Relaxed point defects in VS (P63/mmc)

Each is one defect in a periodic cell, named by the atoms that it adds and removes. Nearby atoms may have rearranged, and its site needn't be the most stable one. Unless it was free, the lattice is the bulk crystal's, which may come from another functional.

One interstitial He atom (HeS32V32), relaxed in r2SCAN with the lattice free:
65
Lattice="7.0125 6.1959 5.8362 -7.0016 6.1816 5.8378 7 -6.1814 5.8361" pbc="T T T"
S 1.685 -1.031 1.454
V 3.425 0.018 2.915
V 1.86 3.037 2.911
V -1.697 3.076 2.903
S 3.592 -2.007 4.378
S 1.684 1.045 4.381
S 5.208 1.056 4.375
S -3.435 4.15 4.378
S -0.038 4.075 4.411
S 3.693 4.094 4.407
V 5.355 -3.067 5.835
V 3.425 0.017 5.84
V 6.935 0.015 5.841
V 1.857 3.076 5.827
V 5.403 3.083 5.848
V -1.702 3.075 5.858
S 7.079 -4.134 7.294
S 1.685 -1.022 7.309
S 5.183 -1.039 7.297
S 8.7 -1.038 7.306
S 0.077 2.051 7.297
S 3.598 2.052 7.298
S 7.109 2.054 7.315
S -1.815 5.147 7.291
S 1.696 5.143 7.256
S 5.205 5.144 7.293
V 1.854 3.111 8.745
V -0.066 6.196 8.742
V 3.418 6.192 8.741
V -1.607 9.269 8.746
V 3.424 0.019 8.76
V 6.875 0.039 8.757
V -1.646 3.117 8.756
V 5.363 3.11 8.756
V 8.864 3.153 8.753
V 6.918 6.208 8.753
He 8.798 -0.99 9.793
S 1.686 1.073 10.21
S 5.175 1.08 10.22
S 12.219 1.094 10.221
S 8.705 1.19 10.245
S 0.093 4.165 10.212
S 3.586 4.161 10.21
S 7.088 4.184 10.215
S 5.173 7.244 10.212
S 1.693 7.25 10.211
S 0.107 10.343 10.214
V 3.415 0.016 11.669
V 6.913 0.028 11.659
V 10.463 0.029 11.663
V 13.94 0.026 11.671
V 1.854 3.108 11.673
V 5.362 3.114 11.67
V 8.864 3.163 11.683
V 3.42 6.195 11.675
V 6.921 6.212 11.675
V 1.857 9.292 11.677
S 3.598 2.049 13.126
S 7.104 2.059 13.119
S 10.587 2.06 13.115
S 5.206 5.144 13.131
S 3.585 8.246 13.148
V 8.86 3.114 14.585
V 3.513 6.234 14.582
V 6.929 6.212 14.594

One interstitial Al atom (AlS32V32, net moment 1 μB), relaxed in r2SCAN with the lattice free:
65
Lattice="-6.9499 -6.2695 -5.9039 6.9332 -6.1608 5.8245 -6.9357 -6.1786 5.8089" pbc="T T T"
V -6.975 -6.445 -3.008
V -3.548 -6.301 -2.989
V -8.615 -9.307 -2.934
V -5.156 -9.215 -2.942
S -5.275 -5.196 -1.598
S -3.37 -8.286 -1.453
S -6.919 -8.264 -1.403
V -1.716 -9.756 -0.194
V -7.019 -12.405 -0.092
V -3.559 -12.436 -0.068
V -3.544 -6.149 -0.086
V -0.077 -5.936 -0.087
V -8.659 -9.376 -0.033
V -5.114 -9.352 -0.042
V -1.673 -3.123 -0.018
Al -0.001 -8.316 1.042
S -12.199 -13.513 1.306
S -8.733 -13.527 1.345
S -5.234 -7.234 1.329
S -5.307 -13.531 1.367
S -1.839 -13.531 1.385
S 0.042 -10.662 1.403
S -10.351 -10.423 1.436
S -6.894 -10.373 1.425
S -3.406 -10.397 1.439
S -1.806 -7.009 1.45
S 1.715 -6.948 1.469
S -3.428 -4.147 1.451
S 0.071 -4.041 1.477
V -1.603 -9.232 2.748
V -3.58 -12.451 2.82
V -7.015 -12.442 2.84
V -8.648 -9.202 2.839
V -5.15 -9.215 2.842
V 1.805 -9.235 2.825
V -6.976 -6.395 2.809
V -8.593 -15.521 2.851
V -5.151 -15.549 2.855
V -3.56 -6.195 2.887
V -0.081 -6.025 2.962
S -8.755 -11.291 4.239
S -1.748 -11.344 4.211
S -5.239 -11.278 4.263
S -6.894 -8.29 4.34
S -3.361 -8.248 4.309
S 0.04 -8.221 4.341
S -5.322 -5.277 4.251
S -6.89 -14.504 4.44
S -3.474 -14.434 4.387
S 3.463 -8.238 4.381
S -1.836 -5.083 4.386
S 1.725 -5.081 4.362
V -5.073 -15.896 5.664
V -0.052 -12.257 5.745
V -3.461 -12.222 5.712
V -1.671 -9.393 5.793
V 1.728 -9.383 5.801
V -5.052 -9.289 5.79
V 6.797 -6.272 5.761
V -3.554 -6.184 5.79
S -1.779 -13.405 7.121
S 0.02 -10.381 7.324
S -3.42 -10.331 7.335
V -3.409 -12.477 8.681
S -1.772 -11.462 10.016

One interstitial H atom (HS32V32, net moment 1 μB), relaxed in r2SCAN with the lattice free:
65
Lattice="6.9708 6.1788 5.856 -6.9492 6.147 5.8639 6.9437 -6.1425 5.854" pbc="T T T"
H 2.021 0.857 2.246
V 3.267 0.097 2.845
V 1.858 3.069 2.921
S 3.526 -1.999 4.356
S 5.12 1.048 4.355
S -3.386 4.109 4.378
S 0.093 4.12 4.386
S 3.57 4.13 4.38
S 1.663 1.056 4.488
V 5.296 -3.064 5.828
V 6.853 -0.001 5.834
V 5.322 3.076 5.833
V 3.41 6.161 5.848
V 3.399 0 5.864
V -1.642 3.075 5.851
V 1.852 3.095 5.871
V -0.084 6.154 5.853
S 7.026 -4.113 7.282
S 1.669 -1.06 7.32
S 5.147 -1.051 7.313
S 8.627 -1.041 7.302
S 0.076 2.033 7.324
S 3.577 2.035 7.32
S 7.044 2.02 7.294
S -5.281 5.016 7.256
S -1.828 5.125 7.327
S 1.68 5.115 7.316
S 5.172 5.114 7.309
V 5.316 -3.077 8.77
V 3.391 0.004 8.773
V 6.873 0.002 8.771
V 10.345 0.018 8.77
V -1.66 3.09 8.777
V 1.846 3.081 8.777
V 5.339 3.085 8.769
V 8.795 3.064 8.76
V -0.077 6.16 8.772
V 3.409 6.164 8.771
V 6.91 6.169 8.77
V 1.863 9.228 8.775
S 1.665 1.05 10.236
S 5.155 1.059 10.232
S 8.624 1.058 10.242
S 12.101 1.077 10.23
S 0.079 4.128 10.232
S 3.578 4.136 10.232
S 7.064 4.149 10.223
S 1.678 7.191 10.231
S 5.172 7.215 10.235
S 0.102 10.273 10.238
V 3.391 0.007 11.683
V 13.83 0.016 11.69
V 1.848 3.088 11.693
V 5.361 3.104 11.688
V 8.81 3.099 11.692
V 3.409 6.159 11.701
V 6.872 6.162 11.724
V 1.867 9.196 11.684
S 3.617 2.074 13.107
S 7.056 2.044 13.162
S 10.53 2.051 13.16
S 5.157 5.117 13.174
S 3.581 8.182 13.166
V 5.328 3.088 14.624
V 6.881 6.172 14.635

One interstitial Co atom (CoS32V32, net moment 1 μB), relaxed in r2SCAN with the lattice free:
65
Lattice="-7.018 -6.1822 -5.8461 6.9856 -6.1421 5.8474 -7.0039 -6.1773 5.832" pbc="T T T"
S -5.331 -7.207 -4.433
V -3.603 -6.192 -2.951
V -8.649 -9.252 -2.922
V -5.259 -9.167 -2.914
V -7.049 -6.279 -2.936
S -3.492 -8.199 -1.48
S -5.326 -5.148 -1.526
S -1.86 -5.078 -1.514
S -6.989 -8.2 -1.388
V -0.144 -6 -0.07
V -1.886 -9.364 -0.046
V -8.703 -9.326 -0.001
V -5.182 -9.278 -0.003
V -3.606 -6.139 -0.037
V -1.662 -3.103 -0.001
Co 0.025 -8.248 0.983
S -8.829 -13.412 1.448
S -5.323 -7.213 1.436
S -1.892 -7.201 1.412
S -5.361 -13.418 1.458
S -1.84 -13.392 1.461
S 0.021 -10.39 1.463
S -10.416 -10.339 1.476
S -6.955 -10.317 1.473
S -3.488 -10.334 1.488
S -3.437 -4.14 1.469
S 0.072 -4.107 1.47
V -8.695 -15.43 2.94
V -7.104 -12.374 2.937
V -3.614 -12.364 2.907
V -8.709 -9.178 2.903
V -5.183 -9.24 2.918
V -1.715 -9.234 2.911
V 1.833 -9.22 2.905
V -3.584 -6.191 2.908
V -0.061 -6.169 2.889
V -5.203 -15.424 2.953
S -1.798 -11.287 4.344
S -1.812 -5.137 4.35
S 1.702 -5.115 4.338
S -3.427 -14.374 4.368
S -5.33 -11.275 4.356
S -6.943 -8.219 4.372
S -3.437 -8.214 4.392
S 0.057 -8.205 4.379
S 3.516 -8.21 4.429
S -5.32 -5.165 4.356
S 5.144 -5.153 4.365
S -6.977 -14.398 4.466
V -5.04 -15.534 5.781
V -3.577 -12.302 5.808
V -0.028 -12.231 5.81
V -5.156 -9.266 5.845
V -1.671 -9.28 5.842
V -3.57 -6.168 5.818
V -0.083 -6.159 5.827
V 6.882 -6.153 5.825
V 1.773 -9.318 5.85
V 3.384 -6.169 5.856
S -1.79 -13.35 7.219
S -5.205 -13.32 7.29
S -3.458 -10.309 7.349
S 0.033 -10.294 7.346
V -0.112 -12.35 8.743
V -3.487 -12.424 8.76

One interstitial F atom (FS32V32, net moment 1 μB), relaxed in r2SCAN with the lattice free:
65
Lattice="7.0046 6.1755 5.9217 -6.967 6.1334 5.9208 6.9671 -6.1485 5.9174" pbc="T T T"
S 1.68 -1.072 1.476
V 3.374 0.021 2.95
V 1.811 2.997 3.064
S 3.556 -2.018 4.426
S 5.137 1.086 4.398
S -3.412 4.129 4.43
S 1.67 1.014 4.498
S 3.632 4.113 4.528
S -0.008 4.078 4.575
V 5.353 -3.029 5.914
V 3.425 0.008 5.915
V -1.709 3.061 5.949
V 1.85 3.075 5.944
V 5.383 3.064 5.925
V 6.962 6.176 5.928
S 7.095 -4.078 7.38
S 1.666 -1.007 7.391
S 5.216 -1.009 7.379
S 0.053 2.013 7.387
S 3.604 2.023 7.389
S 7.107 1.963 7.381
S -1.843 5.122 7.39
S 1.703 5.127 7.39
S 5.236 5.118 7.392
S 8.637 -1.052 8.3
V -1.706 3.054 8.826
V 1.848 3.064 8.829
V 5.39 3.051 8.847
V -0.084 6.187 8.828
V 3.459 6.186 8.827
V 5.345 -3.04 8.856
V 3.43 0.007 8.868
V 8.835 3.063 8.876
V 6.959 6.178 8.861
V 6.801 0.029 8.975
V 10.537 0.092 9.013
S 0 4.081 10.199
S 3.645 4.108 10.228
S 1.703 7.288 10.226
S 1.67 1.018 10.309
S 7.073 4.142 10.347
S 5.229 7.252 10.297
S 0.101 10.291 10.348
S 5.133 1.082 10.413
S 8.674 1.117 10.438
S 12.213 1.124 10.433
V 1.831 3.071 11.673
V -0.088 6.148 11.666
V 3.493 6.201 11.661
V 3.366 0.013 11.834
V 5.321 3.119 11.83
V 8.837 3.139 11.846
V 6.872 6.171 11.835
V 1.865 9.214 11.817
V 6.892 0.033 11.858
V 10.424 0.036 11.855
F 1.745 5.157 11.897
S 3.513 2.077 13.31
S 7.051 2.087 13.302
S 10.586 2.095 13.304
S 5.127 5.133 13.301
S 3.564 8.132 13.299
V 5.321 3.108 14.781
V 8.836 3.148 14.759
V 6.862 6.18 14.791
